Relaxed structures from a DFT study of an adlayer of SiH on Ir(111)

They can include metastable forms and reference structures, such as a clean host or a free molecule. Learned potentials proposed many of the starting structures, and made any amorphous part.

A slab (H12Ir96Si12), relaxed in rev-vdW-DF2 with the first 64 atoms held:
120
Lattice="10.9144 0 0 -5.4572 9.4522 0 0 0 27.5" pbc="T T F"
Ir 1.364 0.788 6
Ir 4.093 0.788 6
Ir 6.822 0.788 6
Ir 9.55 0.788 6
Ir 0 3.151 6
Ir 2.729 3.151 6
Ir 5.457 3.151 6
Ir 8.186 3.151 6
Ir -1.364 5.514 6
Ir 1.364 5.514 6
Ir 4.093 5.514 6
Ir 6.822 5.514 6
Ir -2.729 7.877 6
Ir 0 7.877 6
Ir 2.729 7.877 6
Ir 5.457 7.877 6
Ir 0 0 8.228
Ir 2.729 0 8.228
Ir 5.457 0 8.228
Ir 8.186 0 8.228
Ir -1.364 2.363 8.228
Ir 1.364 2.363 8.228
Ir 4.093 2.363 8.228
Ir 6.822 2.363 8.228
Ir -2.729 4.726 8.228
Ir 0 4.726 8.228
Ir 2.729 4.726 8.228
Ir 5.457 4.726 8.228
Ir -4.093 7.089 8.228
Ir -1.364 7.089 8.228
Ir 1.364 7.089 8.228
Ir 4.093 7.089 8.228
Ir 0 1.575 10.456
Ir 2.729 1.575 10.456
Ir 5.457 1.575 10.456
Ir 8.186 1.575 10.456
Ir -1.364 3.938 10.456
Ir 1.364 3.938 10.456
Ir 4.093 3.938 10.456
Ir 6.822 3.938 10.456
Ir -2.729 6.301 10.456
Ir 0 6.301 10.456
Ir 2.729 6.301 10.456
Ir 5.457 6.301 10.456
Ir -4.093 8.665 10.456
Ir -1.364 8.665 10.456
Ir 1.364 8.665 10.456
Ir 4.093 8.665 10.456
Ir 1.364 0.788 12.684
Ir 4.093 0.788 12.684
Ir 6.822 0.788 12.684
Ir 9.55 0.788 12.684
Ir 0 3.151 12.684
Ir 2.729 3.151 12.684
Ir 5.457 3.151 12.684
Ir 8.186 3.151 12.684
Ir -1.364 5.514 12.684
Ir 1.364 5.514 12.684
Ir 4.093 5.514 12.684
Ir 6.822 5.514 12.684
Ir -2.729 7.877 12.684
Ir 0 7.877 12.684
Ir 2.729 7.877 12.684
Ir 5.457 7.877 12.684
Ir 5.463 0 14.877
Ir 8.187 0.001 14.908
Ir 10.913 0.001 14.876
Ir 1.371 2.369 14.886
Ir 4.079 2.353 14.9
Ir 6.825 2.361 14.934
Ir 9.549 2.362 14.908
Ir -2.726 4.721 14.877
Ir 0.012 4.734 14.904
Ir 2.718 4.732 14.899
Ir 5.459 4.743 14.9
Ir -4.089 7.088 14.88
Ir -1.354 7.083 14.9
Ir 1.363 7.075 14.904
Ir 4.091 7.08 14.886
Ir -2.726 9.449 14.88
Ir 0.003 1.545 17.148
Ir -1.393 3.912 17.137
Ir 4.14 3.911 17.111
Ir -2.722 6.261 17.138
Ir -1.326 8.679 17.138
Ir 1.373 8.702 17.137
Ir 4.12 8.677 17.148
Ir 2.775 1.534 17.208
Ir 5.516 6.282 17.208
Ir -4.093 8.665 17.176
Ir 5.429 1.564 17.25
Ir 1.375 3.896 17.297
Ir 6.818 3.968 17.25
Ir -0.016 6.311 17.331
Ir 2.77 6.313 17.298
Ir 8.203 1.565 17.519
Si 1.359 2.18 18.922
Si 5.375 3.198 18.937
Si -0.132 4.625 18.937
Si 2.906 4.623 18.917
Si 4.248 7.185 18.922
Si 1.385 7.254 18.937
Si 6.614 0.637 19
Si 9.796 0.645 18.967
Si 8.213 3.406 19
Si -3.953 7.088 18.996
Si -1.519 7.178 19.012
Si -2.658 9.331 18.996
H 2.95 0.314 20.435
H 1.31 2.285 20.418
H 5.271 3.258 20.434
H -0.033 4.65 20.431
H 2.858 4.651 20.413
H 6.661 6.74 20.435
H -1.093 6.93 20.442
H 1.413 7.156 20.431
H 4.133 7.175 20.418
H 6.55 0.524 20.495
H 9.891 0.591 20.463
H 8.278 3.518 20.495

A slab (H12Ir96Si12), relaxed in rev-vdW-DF2 with the first 64 atoms held:
120
Lattice="10.9144 0 0 -5.4572 9.4522 0 0 0 27.5" pbc="T T F"
Ir 1.364 0.788 6
Ir 4.093 0.788 6
Ir 6.822 0.788 6
Ir 9.55 0.788 6
Ir 0 3.151 6
Ir 2.729 3.151 6
Ir 5.457 3.151 6
Ir 8.186 3.151 6
Ir -1.364 5.514 6
Ir 1.364 5.514 6
Ir 4.093 5.514 6
Ir 6.822 5.514 6
Ir -2.729 7.877 6
Ir 0 7.877 6
Ir 2.729 7.877 6
Ir 5.457 7.877 6
Ir 0 0 8.228
Ir 2.729 0 8.228
Ir 5.457 0 8.228
Ir 8.186 0 8.228
Ir -1.364 2.363 8.228
Ir 1.364 2.363 8.228
Ir 4.093 2.363 8.228
Ir 6.822 2.363 8.228
Ir -2.729 4.726 8.228
Ir 0 4.726 8.228
Ir 2.729 4.726 8.228
Ir 5.457 4.726 8.228
Ir -4.093 7.089 8.228
Ir -1.364 7.089 8.228
Ir 1.364 7.089 8.228
Ir 4.093 7.089 8.228
Ir 0 1.575 10.456
Ir 2.729 1.575 10.456
Ir 5.457 1.575 10.456
Ir 8.186 1.575 10.456
Ir -1.364 3.938 10.456
Ir 1.364 3.938 10.456
Ir 4.093 3.938 10.456
Ir 6.822 3.938 10.456
Ir -2.729 6.301 10.456
Ir 0 6.301 10.456
Ir 2.729 6.301 10.456
Ir 5.457 6.301 10.456
Ir -4.093 8.665 10.456
Ir -1.364 8.665 10.456
Ir 1.364 8.665 10.456
Ir 4.093 8.665 10.456
Ir 1.364 0.788 12.684
Ir 4.093 0.788 12.684
Ir 6.822 0.788 12.684
Ir 9.55 0.788 12.684
Ir 0 3.151 12.684
Ir 2.729 3.151 12.684
Ir 5.457 3.151 12.684
Ir 8.186 3.151 12.684
Ir -1.364 5.514 12.684
Ir 1.364 5.514 12.684
Ir 4.093 5.514 12.684
Ir 6.822 5.514 12.684
Ir -2.729 7.877 12.684
Ir 0 7.877 12.684
Ir 2.729 7.877 12.684
Ir 5.457 7.877 12.684
Ir 2.731 0.012 14.906
Ir 5.462 0 14.877
Ir 8.19 0.001 14.921
Ir 10.912 0.001 14.88
Ir -1.363 2.36 14.922
Ir 1.372 2.36 14.881
Ir 4.087 2.357 14.884
Ir 6.823 2.362 14.922
Ir -2.726 4.722 14.877
Ir 0.003 4.735 14.883
Ir 2.732 4.724 14.916
Ir 5.46 4.735 14.884
Ir -1.356 7.085 14.905
Ir 1.358 7.082 14.883
Ir 4.099 7.084 14.881
Ir 6.813 7.081 14.906
Ir 4.079 3.946 17.143
Ir -4.098 8.668 17.137
Ir 0.011 1.562 17.172
Ir 5.481 1.56 17.171
Ir -1.355 3.926 17.16
Ir 1.412 3.946 17.156
Ir 6.846 3.926 17.171
Ir -2.709 6.268 17.154
Ir 2.745 6.256 17.155
Ir -1.325 8.665 17.153
Ir 1.38 8.663 17.159
Ir 4.11 8.663 17.172
Ir 2.745 1.549 17.338
Ir 0.004 6.3 17.336
Ir 5.487 6.301 17.338
Ir 8.204 1.566 17.521
Si 1.271 2.404 18.947
Si 4.223 2.404 18.944
Si -0.001 4.595 18.942
Si 5.486 4.594 18.944
Si 1.479 7.158 18.943
Si 4.01 7.151 18.948
Si 6.598 0.635 18.97
Si 9.806 0.64 18.974
Si 8.206 3.422 18.97
Si -3.92 7.175 19.025
Si -1.508 7.172 19.027
Si -2.716 9.259 19.025
H 2.743 0.323 20.44
H 1.398 2.262 20.436
H 4.096 2.251 20.433
H -0.064 4.77 20.432
H 5.556 4.779 20.433
H -1.063 6.913 20.442
H 6.552 6.916 20.441
H 1.29 7.121 20.432
H 4.203 7.109 20.436
H 6.481 0.573 20.464
H 9.913 0.579 20.469
H 8.201 3.555 20.464

A slab (H13Ir96Si13), relaxed in rev-vdW-DF2 with the first 64 atoms held:
122
Lattice="10.9144 0 0 -5.4572 9.4522 0 0 0 27.5" pbc="T T F"
Ir 1.364 0.788 6
Ir 4.093 0.788 6
Ir 6.822 0.788 6
Ir 9.55 0.788 6
Ir 0 3.151 6
Ir 2.729 3.151 6
Ir 5.457 3.151 6
Ir 8.186 3.151 6
Ir -1.364 5.514 6
Ir 1.364 5.514 6
Ir 4.093 5.514 6
Ir 6.822 5.514 6
Ir -2.729 7.877 6
Ir 0 7.877 6
Ir 2.729 7.877 6
Ir 5.457 7.877 6
Ir 0 0 8.228
Ir 2.729 0 8.228
Ir 5.457 0 8.228
Ir 8.186 0 8.228
Ir -1.364 2.363 8.228
Ir 1.364 2.363 8.228
Ir 4.093 2.363 8.228
Ir 6.822 2.363 8.228
Ir -2.729 4.726 8.228
Ir 0 4.726 8.228
Ir 2.729 4.726 8.228
Ir 5.457 4.726 8.228
Ir -4.093 7.089 8.228
Ir -1.364 7.089 8.228
Ir 1.364 7.089 8.228
Ir 4.093 7.089 8.228
Ir 0 1.575 10.456
Ir 2.729 1.575 10.456
Ir 5.457 1.575 10.456
Ir 8.186 1.575 10.456
Ir -1.364 3.938 10.456
Ir 1.364 3.938 10.456
Ir 4.093 3.938 10.456
Ir 6.822 3.938 10.456
Ir -2.729 6.301 10.456
Ir 0 6.301 10.456
Ir 2.729 6.301 10.456
Ir 5.457 6.301 10.456
Ir -4.093 8.665 10.456
Ir -1.364 8.665 10.456
Ir 1.364 8.665 10.456
Ir 4.093 8.665 10.456
Ir 1.364 0.788 12.684
Ir 4.093 0.788 12.684
Ir 6.822 0.788 12.684
Ir 9.55 0.788 12.684
Ir 0 3.151 12.684
Ir 2.729 3.151 12.684
Ir 5.457 3.151 12.684
Ir 8.186 3.151 12.684
Ir -1.364 5.514 12.684
Ir 1.364 5.514 12.684
Ir 4.093 5.514 12.684
Ir 6.822 5.514 12.684
Ir -2.729 7.877 12.684
Ir 0 7.877 12.684
Ir 2.729 7.877 12.684
Ir 5.457 7.877 12.684
Ir 0 0 14.884
Ir 2.725 0 14.888
Ir -1.361 2.361 14.904
Ir 1.367 2.377 14.891
Ir 4.087 2.359 14.886
Ir 6.826 2.361 14.913
Ir -2.723 4.737 14.897
Ir 0.012 4.736 14.905
Ir 2.718 4.732 14.907
Ir 5.458 4.733 14.886
Ir -4.095 7.092 14.888
Ir -1.357 7.085 14.905
Ir 1.362 7.073 14.905
Ir 4.082 7.08 14.891
Ir -0.007 9.442 14.897
Ir 2.732 9.45 14.904
Ir -1.373 3.912 17.129
Ir 4.146 3.908 17.123
Ir -4.082 8.658 17.108
Ir 1.383 8.685 17.129
Ir 0.032 1.531 17.174
Ir 2.786 1.534 17.166
Ir 5.452 1.557 17.232
Ir 6.835 3.952 17.232
Ir -2.736 6.276 17.213
Ir 5.522 6.272 17.166
Ir -1.346 8.683 17.213
Ir 4.147 8.659 17.174
Ir 1.39 3.882 17.326
Ir -0.006 6.305 17.32
Ir 2.79 6.308 17.326
Ir 8.221 1.555 17.398
Si 1.399 2.115 18.946
Si 5.407 3.18 18.925
Si -0.127 4.625 18.938
Si 2.914 4.619 18.938
Si 1.389 7.249 18.938
Si 4.325 7.183 18.946
Si 6.703 0.659 18.958
Si 9.744 0.676 18.966
Si 8.238 3.318 18.958
Si -1.528 7.184 18.984
Si 3.38 0.359 19.168
Si 6.836 6.346 19.168
Si -3.978 8.598 19.624
H 4.197 0.837 20.34
H 6.831 5.399 20.34
H 9.562 0.781 20.446
H 1.321 2.309 20.433
H 5.329 3.225 20.423
H -0.071 4.642 20.435
H 2.887 4.635 20.436
H -1.245 7.02 20.448
H 1.401 7.193 20.435
H 4.118 7.153 20.433
H 6.723 0.606 20.457
H 8.294 3.327 20.457
H -4.922 9.143 20.67

A slab (H13Ir96Si13), relaxed in rev-vdW-DF2 with the first 64 atoms held:
122
Lattice="10.9144 0 0 -5.4572 9.4522 0 0 0 27.5" pbc="T T F"
Ir 1.364 0.788 6
Ir 4.093 0.788 6
Ir 6.822 0.788 6
Ir 9.55 0.788 6
Ir 0 3.151 6
Ir 2.729 3.151 6
Ir 5.457 3.151 6
Ir 8.186 3.151 6
Ir -1.364 5.514 6
Ir 1.364 5.514 6
Ir 4.093 5.514 6
Ir 6.822 5.514 6
Ir -2.729 7.877 6
Ir 0 7.877 6
Ir 2.729 7.877 6
Ir 5.457 7.877 6
Ir 0 0 8.228
Ir 2.729 0 8.228
Ir 5.457 0 8.228
Ir 8.186 0 8.228
Ir -1.364 2.363 8.228
Ir 1.364 2.363 8.228
Ir 4.093 2.363 8.228
Ir 6.822 2.363 8.228
Ir -2.729 4.726 8.228
Ir 0 4.726 8.228
Ir 2.729 4.726 8.228
Ir 5.457 4.726 8.228
Ir -4.093 7.089 8.228
Ir -1.364 7.089 8.228
Ir 1.364 7.089 8.228
Ir 4.093 7.089 8.228
Ir 0 1.575 10.456
Ir 2.729 1.575 10.456
Ir 5.457 1.575 10.456
Ir 8.186 1.575 10.456
Ir -1.364 3.938 10.456
Ir 1.364 3.938 10.456
Ir 4.093 3.938 10.456
Ir 6.822 3.938 10.456
Ir -2.729 6.301 10.456
Ir 0 6.301 10.456
Ir 2.729 6.301 10.456
Ir 5.457 6.301 10.456
Ir -4.093 8.665 10.456
Ir -1.364 8.665 10.456
Ir 1.364 8.665 10.456
Ir 4.093 8.665 10.456
Ir 1.364 0.788 12.684
Ir 4.093 0.788 12.684
Ir 6.822 0.788 12.684
Ir 9.55 0.788 12.684
Ir 0 3.151 12.684
Ir 2.729 3.151 12.684
Ir 5.457 3.151 12.684
Ir 8.186 3.151 12.684
Ir -1.364 5.514 12.684
Ir 1.364 5.514 12.684
Ir 4.093 5.514 12.684
Ir 6.822 5.514 12.684
Ir -2.729 7.877 12.684
Ir 0 7.877 12.684
Ir 2.729 7.877 12.684
Ir 5.457 7.877 12.684
Ir 0 0 14.872
Ir 2.736 0.005 14.872
Ir -1.349 2.359 14.899
Ir 1.366 2.379 14.903
Ir 4.081 2.361 14.899
Ir 6.824 2.362 14.898
Ir -2.723 4.737 14.902
Ir 0.011 4.734 14.911
Ir 2.72 4.731 14.912
Ir 5.454 4.737 14.899
Ir -1.353 7.083 14.901
Ir 1.362 7.076 14.911
Ir 4.079 7.08 14.903
Ir 6.821 7.08 14.872
Ir -0.006 9.442 14.902
Ir 2.739 9.441 14.899
Ir -4.078 8.656 16.997
Ir -1.396 3.902 17.143
Ir 4.15 3.905 17.136
Ir 1.38 8.71 17.143
Ir -0.01 1.529 17.199
Ir 2.767 1.528 17.216
Ir 5.446 1.554 17.228
Ir 8.223 1.554 17.229
Ir 6.835 3.958 17.228
Ir -2.757 6.292 17.201
Ir 5.518 6.292 17.216
Ir -1.37 8.694 17.201
Ir 4.128 8.697 17.199
Ir 1.377 3.886 17.312
Ir -0.021 6.313 17.318
Ir 2.78 6.316 17.312
Si 6.834 0.753 18.941
Si 5.441 3.16 18.939
Si 8.222 3.157 18.941
Si -0.145 4.624 18.926
Si 2.899 4.628 18.923
Si 1.38 7.265 18.926
Si 1.373 2.139 18.967
Si -1.538 7.189 18.968
Si 4.292 7.193 18.967
Si 3.264 0.287 19.189
Si 10.406 0.293 19.182
Si 6.841 6.482 19.189
Si -4.08 8.657 20.127
H 4.157 0.797 20.295
H 9.515 0.808 20.287
H 6.845 5.454 20.294
H 6.829 0.565 20.43
H 1.371 2.421 20.443
H 5.273 3.257 20.428
H 8.383 3.255 20.43
H -0.107 4.639 20.423
H 2.871 4.644 20.42
H -1.279 7.04 20.442
H 4.046 7.054 20.443
H 1.386 7.226 20.423
H -4.084 8.659 21.64

A slab (H13Ir96Si13), relaxed in rev-vdW-DF2 with the first 64 atoms held:
122
Lattice="10.9144 0 0 -5.4572 9.4522 0 0 0 27.5" pbc="T T F"
Ir 1.364 0.788 6
Ir 4.093 0.788 6
Ir 6.822 0.788 6
Ir 9.55 0.788 6
Ir 0 3.151 6
Ir 2.729 3.151 6
Ir 5.457 3.151 6
Ir 8.186 3.151 6
Ir -1.364 5.514 6
Ir 1.364 5.514 6
Ir 4.093 5.514 6
Ir 6.822 5.514 6
Ir -2.729 7.877 6
Ir 0 7.877 6
Ir 2.729 7.877 6
Ir 5.457 7.877 6
Ir 0 0 8.228
Ir 2.729 0 8.228
Ir 5.457 0 8.228
Ir 8.186 0 8.228
Ir -1.364 2.363 8.228
Ir 1.364 2.363 8.228
Ir 4.093 2.363 8.228
Ir 6.822 2.363 8.228
Ir -2.729 4.726 8.228
Ir 0 4.726 8.228
Ir 2.729 4.726 8.228
Ir 5.457 4.726 8.228
Ir -4.093 7.089 8.228
Ir -1.364 7.089 8.228
Ir 1.364 7.089 8.228
Ir 4.093 7.089 8.228
Ir 0 1.575 10.456
Ir 2.729 1.575 10.456
Ir 5.457 1.575 10.456
Ir 8.186 1.575 10.456
Ir -1.364 3.938 10.456
Ir 1.364 3.938 10.456
Ir 4.093 3.938 10.456
Ir 6.822 3.938 10.456
Ir -2.729 6.301 10.456
Ir 0 6.301 10.456
Ir 2.729 6.301 10.456
Ir 5.457 6.301 10.456
Ir -4.093 8.665 10.456
Ir -1.364 8.665 10.456
Ir 1.364 8.665 10.456
Ir 4.093 8.665 10.456
Ir 1.364 0.788 12.684
Ir 4.093 0.788 12.684
Ir 6.822 0.788 12.684
Ir 9.55 0.788 12.684
Ir 0 3.151 12.684
Ir 2.729 3.151 12.684
Ir 5.457 3.151 12.684
Ir 8.186 3.151 12.684
Ir -1.364 5.514 12.684
Ir 1.364 5.514 12.684
Ir 4.093 5.514 12.684
Ir 6.822 5.514 12.684
Ir -2.729 7.877 12.684
Ir 0 7.877 12.684
Ir 2.729 7.877 12.684
Ir 5.457 7.877 12.684
Ir 2.731 0.012 14.893
Ir -1.361 2.36 14.898
Ir 1.379 2.371 14.897
Ir 4.08 2.368 14.9
Ir 6.824 2.362 14.902
Ir -2.727 4.726 14.864
Ir 0.013 4.739 14.899
Ir 2.729 4.726 14.936
Ir 5.447 4.734 14.9
Ir -1.357 7.085 14.893
Ir 1.359 7.072 14.899
Ir 4.094 7.072 14.897
Ir 6.812 7.081 14.893
Ir -5.453 9.45 14.864
Ir 0 9.451 14.864
Ir 2.732 9.451 14.898
Ir -0.007 1.543 17.135
Ir 5.491 1.542 17.139
Ir -1.379 3.919 17.128
Ir 6.867 3.925 17.14
Ir -2.707 6.272 17.145
Ir -4.092 8.664 17.132
Ir -1.328 8.661 17.146
Ir 1.374 8.686 17.128
Ir 4.118 8.687 17.135
Ir 2.741 1.515 17.337
Ir 1.348 3.908 17.31
Ir 4.139 3.912 17.293
Ir -0.02 6.313 17.343
Ir 2.746 6.33 17.31
Ir 5.516 6.321 17.337
Ir 8.201 1.567 17.485
Si 6.624 0.655 18.969
Si 9.775 0.658 18.971
Si 1.22 2.227 18.965
Si 4.262 2.236 18.961
Si 8.202 3.388 18.969
Si -0.178 4.636 18.965
Si 5.652 4.643 18.961
Si 2.749 4.714 18.986
Si -3.907 7.18 19.038
Si -1.516 7.176 19.043
Si 1.354 7.288 18.965
Si 4.138 7.282 18.965
Si -2.714 9.245 19.038
H 2.748 0.29 20.465
H 6.557 0.626 20.467
H 9.827 0.628 20.469
H 1.296 2.267 20.46
H 4.191 2.265 20.457
H 8.193 3.46 20.467
H -0.092 4.678 20.46
H 2.741 4.719 20.481
H 5.59 4.689 20.457
H -1.091 6.929 20.471
H 6.581 6.925 20.465
H 1.359 7.193 20.46
H 4.142 7.197 20.46

A slab (H13Ir96Si13), relaxed in rev-vdW-DF2 with the first 64 atoms held:
122
Lattice="10.9144 0 0 -5.4572 9.4522 0 0 0 27.5" pbc="T T F"
Ir 1.364 0.788 6
Ir 4.093 0.788 6
Ir 6.822 0.788 6
Ir 9.55 0.788 6
Ir 0 3.151 6
Ir 2.729 3.151 6
Ir 5.457 3.151 6
Ir 8.186 3.151 6
Ir -1.364 5.514 6
Ir 1.364 5.514 6
Ir 4.093 5.514 6
Ir 6.822 5.514 6
Ir -2.729 7.877 6
Ir 0 7.877 6
Ir 2.729 7.877 6
Ir 5.457 7.877 6
Ir 0 0 8.228
Ir 2.729 0 8.228
Ir 5.457 0 8.228
Ir 8.186 0 8.228
Ir -1.364 2.363 8.228
Ir 1.364 2.363 8.228
Ir 4.093 2.363 8.228
Ir 6.822 2.363 8.228
Ir -2.729 4.726 8.228
Ir 0 4.726 8.228
Ir 2.729 4.726 8.228
Ir 5.457 4.726 8.228
Ir -4.093 7.089 8.228
Ir -1.364 7.089 8.228
Ir 1.364 7.089 8.228
Ir 4.093 7.089 8.228
Ir 0 1.575 10.456
Ir 2.729 1.575 10.456
Ir 5.457 1.575 10.456
Ir 8.186 1.575 10.456
Ir -1.364 3.938 10.456
Ir 1.364 3.938 10.456
Ir 4.093 3.938 10.456
Ir 6.822 3.938 10.456
Ir -2.729 6.301 10.456
Ir 0 6.301 10.456
Ir 2.729 6.301 10.456
Ir 5.457 6.301 10.456
Ir -4.093 8.665 10.456
Ir -1.364 8.665 10.456
Ir 1.364 8.665 10.456
Ir 4.093 8.665 10.456
Ir 1.364 0.788 12.684
Ir 4.093 0.788 12.684
Ir 6.822 0.788 12.684
Ir 9.55 0.788 12.684
Ir 0 3.151 12.684
Ir 2.729 3.151 12.684
Ir 5.457 3.151 12.684
Ir 8.186 3.151 12.684
Ir -1.364 5.514 12.684
Ir 1.364 5.514 12.684
Ir 4.093 5.514 12.684
Ir 6.822 5.514 12.684
Ir -2.729 7.877 12.684
Ir 0 7.877 12.684
Ir 2.729 7.877 12.684
Ir 5.457 7.877 12.684
Ir 2.732 0.008 14.894
Ir -1.363 2.361 14.886
Ir 1.379 2.368 14.894
Ir 4.082 2.365 14.895
Ir 6.828 2.361 14.89
Ir -2.725 4.732 14.87
Ir 0.008 4.742 14.899
Ir 2.729 4.727 14.931
Ir 5.453 4.736 14.899
Ir -1.365 7.079 14.915
Ir 1.362 7.074 14.901
Ir 4.093 7.075 14.897
Ir 6.817 7.077 14.911
Ir -5.452 9.448 14.868
Ir 2.733 9.446 14.883
Ir 0.003 9.45 14.867
Ir -0.013 1.536 17.143
Ir -1.351 3.87 17.102
Ir 6.838 3.874 17.11
Ir -4.085 8.66 17.131
Ir -1.328 8.662 17.129
Ir 1.379 8.71 17.138
Ir 4.12 8.707 17.144
Ir 5.499 1.539 17.152
Ir 2.744 1.507 17.335
Ir 1.361 3.909 17.285
Ir 4.123 3.914 17.268
Ir -2.702 6.233 17.343
Ir 0 6.329 17.34
Ir 5.504 6.332 17.329
Ir 2.749 6.352 17.305
Ir 8.203 1.602 17.354
Si 1.223 2.231 18.95
Si 4.261 2.244 18.95
Si 8.206 4.326 18.927
Si 5.599 4.65 18.943
Si 6.746 0.755 18.956
Si 9.658 0.753 18.955
Si -0.125 4.647 18.952
Si 2.747 4.73 18.971
Si 1.36 7.317 18.966
Si 4.144 7.305 18.965
Si -3.952 7.24 19.082
Si -1.458 7.245 19.085
Si -2.708 9.256 19.061
H 1.286 2.275 20.444
H 4.2 2.281 20.445
H 8.187 4.163 20.42
H 0.028 4.655 20.444
H 5.483 4.672 20.438
H 2.748 0.355 20.471
H 6.624 0.723 20.452
H 9.773 0.72 20.452
H 2.745 4.702 20.465
H -1.085 6.912 20.506
H 6.59 6.901 20.502
H 1.387 7.229 20.462
H 4.128 7.227 20.461

A slab (H14Ir96Si14), relaxed in rev-vdW-DF2 with the first 64 atoms held:
124
Lattice="10.9144 0 0 -5.4572 9.4522 0 0 0 27.5" pbc="T T F"
Ir 1.364 0.788 6
Ir 4.093 0.788 6
Ir 6.822 0.788 6
Ir 9.55 0.788 6
Ir 0 3.151 6
Ir 2.729 3.151 6
Ir 5.457 3.151 6
Ir 8.186 3.151 6
Ir -1.364 5.514 6
Ir 1.364 5.514 6
Ir 4.093 5.514 6
Ir 6.822 5.514 6
Ir -2.729 7.877 6
Ir 0 7.877 6
Ir 2.729 7.877 6
Ir 5.457 7.877 6
Ir 0 0 8.228
Ir 2.729 0 8.228
Ir 5.457 0 8.228
Ir 8.186 0 8.228
Ir -1.364 2.363 8.228
Ir 1.364 2.363 8.228
Ir 4.093 2.363 8.228
Ir 6.822 2.363 8.228
Ir -2.729 4.726 8.228
Ir 0 4.726 8.228
Ir 2.729 4.726 8.228
Ir 5.457 4.726 8.228
Ir -4.093 7.089 8.228
Ir -1.364 7.089 8.228
Ir 1.364 7.089 8.228
Ir 4.093 7.089 8.228
Ir 0 1.575 10.456
Ir 2.729 1.575 10.456
Ir 5.457 1.575 10.456
Ir 8.186 1.575 10.456
Ir -1.364 3.938 10.456
Ir 1.364 3.938 10.456
Ir 4.093 3.938 10.456
Ir 6.822 3.938 10.456
Ir -2.729 6.301 10.456
Ir 0 6.301 10.456
Ir 2.729 6.301 10.456
Ir 5.457 6.301 10.456
Ir -4.093 8.665 10.456
Ir -1.364 8.665 10.456
Ir 1.364 8.665 10.456
Ir 4.093 8.665 10.456
Ir 1.364 0.788 12.684
Ir 4.093 0.788 12.684
Ir 6.822 0.788 12.684
Ir 9.55 0.788 12.684
Ir 0 3.151 12.684
Ir 2.729 3.151 12.684
Ir 5.457 3.151 12.684
Ir 8.186 3.151 12.684
Ir -1.364 5.514 12.684
Ir 1.364 5.514 12.684
Ir 4.093 5.514 12.684
Ir 6.822 5.514 12.684
Ir -2.729 7.877 12.684
Ir 0 7.877 12.684
Ir 2.729 7.877 12.684
Ir 5.457 7.877 12.684
Ir -1.356 2.373 14.904
Ir 1.367 2.362 14.866
Ir 4.09 2.371 14.904
Ir 6.822 2.363 14.854
Ir -2.722 4.722 14.885
Ir -0.005 4.713 14.904
Ir 2.739 4.72 14.921
Ir 5.449 4.724 14.904
Ir -4.096 7.097 14.904
Ir -1.364 7.089 14.854
Ir 1.373 7.099 14.904
Ir 4.095 7.088 14.866
Ir -5.447 9.446 14.922
Ir 0.006 9.448 14.885
Ir 2.724 9.439 14.904
Ir -2.737 9.45 14.904
Ir 5.519 1.584 17.119
Ir 8.148 1.597 17.112
Ir 6.845 3.881 17.119
Ir -2.667 6.31 17.119
Ir -0.038 6.323 17.112
Ir -1.341 8.607 17.119
Ir 2.779 1.546 17.222
Ir -0.004 1.578 17.226
Ir 1.36 3.941 17.227
Ir 2.724 6.304 17.227
Ir 5.507 6.272 17.222
Ir 4.089 8.667 17.228
Ir -1.38 3.947 17.394
Ir 4.121 3.922 17.391
Ir -4.064 8.648 17.391
Ir 1.349 8.673 17.393
Si 1.411 2.336 18.935
Si 4.14 7.062 18.936
Si 4.241 2.187 19.048
Si 5.683 4.685 19.048
Si -3.945 6.913 19.048
Si -2.503 9.411 19.048
Si 5.328 0.074 19.057
Si 10.749 0.096 19.085
Si 8.254 0.183 19.067
Si 9.426 2.212 19.068
Si 2.562 4.822 19.085
Si 8.057 4.8 19.057
Si 0.069 4.909 19.068
Si 1.24 6.938 19.067
H 1.38 2.354 20.426
H 4.108 7.081 20.427
H 4.12 2.616 20.486
H -1.373 2.71 20.482
H -2.433 4.553 20.482
H -0.306 4.559 20.482
H 2.979 4.584 20.507
H 5.252 4.574 20.486
H -4.066 7.341 20.486
H 1.355 7.437 20.482
H -5.207 9.309 20.507
H -2.935 9.299 20.486
H 0.294 9.28 20.482
H 2.421 9.286 20.481
